Relaxed structures: PtNb2Se6

Sheets with different numbers of layers were taken from layered PtNb2Se6, stacked as in the bulk. Each sheet stands free in vacuum, and its atoms and in-plane lattice relaxed.

A sheet of PtNb2Se6 (C2/m), 1 layer, relaxed in r2SCAN+D3(BJ):
9
Lattice="3.3878 0 0 -1.6939 9.4389 0 0 0 16.9393" pbc="T T F"
Se 1.694 7.951 6.52
Se 0 2.01 7.069
Se 1.694 4.863 7.111
Nb 0 6.652 8.026
Pt 0 0 8.47
Nb 1.694 2.787 8.914
Se 0 4.576 9.828
Se 1.694 7.429 9.87
Se 0 1.488 10.42

A sheet of PtNb2Se6 (C2/m), 1 layer, relaxed in rVV10:
9
Lattice="3.4173 0 0 -1.7086 9.5789 0 0 0 16.9393" pbc="T T F"
Se 1.709 8.065 6.475
Se 0 2.046 7.034
Se 1.709 4.936 7.082
Nb 0 6.76 8.023
Pt 0 0 8.47
Nb 1.709 2.819 8.916
Se 0 4.642 9.858
Se 1.709 7.533 9.906
Se 0 1.514 10.465

A sheet of PtNb2Se6 (C2/m), 2 layers, relaxed in r2SCAN+D3(BJ):
18
Lattice="3.3866 0 0 -1.6933 9.4526 0 0 0 23.2025" pbc="T T F"
Se 1.693 7.959 6.556
Se 0 1.997 7.089
Se 1.693 4.867 7.136
Nb 0 6.653 8.054
Pt 1.693 9.446 8.505
Nb 1.693 2.791 8.926
Se 0 4.576 9.857
Se 1.693 7.428 9.897
Se 0 1.505 10.431
Se 0 8.974 12.771
Se 1.693 3.051 13.305
Se 0 5.903 13.346
Nb 1.693 7.688 14.276
Pt 1.693 1.033 14.698
Nb 0 3.826 15.149
Se 1.693 5.613 16.067
Se 0 8.482 16.113
Se 1.693 2.521 16.647

A sheet of PtNb2Se6 (C2/m), 2 layers, relaxed in rVV10:
18
Lattice="3.4203 0 0 -1.7101 9.6006 0 0 0 23.2025" pbc="T T F"
Se 1.71 8.1 6.473
Se 0 2.056 7.017
Se 1.71 4.963 7.07
Nb 0 6.786 8.012
Pt 0 0.015 8.466
Nb 1.71 2.847 8.892
Se 0 4.667 9.854
Se 1.71 7.559 9.892
Se 0 1.553 10.441
Se 0 9.091 12.761
Se 1.71 3.084 13.311
Se 0 5.976 13.348
Nb 1.71 7.796 14.31
Pt 1.71 1.028 14.736
Nb 0 3.857 15.191
Se 1.71 5.68 16.132
Se 0 8.587 16.185
Se 1.71 2.543 16.73
